Relaxed crystal structures

Ca4N2HI (R-3m), relaxed in r2SCAN+rVV10:
{"group": "R-3m", "cell": {"a": 3.686, "c": 38.884}, "sites": [["Ca", "6c", 0, 0, 0.1037], ["Ca", "6c", 0, 0, 0.3749], ["N", "6c", 0, 0, 0.2607], ["H", "3a", 0, 0, 0], ["I", "3b", 0, 0, 0.5]]}

Ca2GaGeN (P21/m), relaxed in r2SCAN+rVV10:
{"group": "P2_1/m", "cell": {"a": 6.624, "b": 3.898, "c": 8.116, "beta": 108.01}, "sites": [["Ca", "2e", 0.1791, 0.25, 0.3731], ["Ca", "2e", 0.1948, 0.25, 0.9673], ["Ga", "2e", 0.533, 0.25, 0.751], ["Ge", "2e", 0.6881, 0.25, 0.3017], ["N", "2e", 0.8312, 0.25, 0.8302]]}
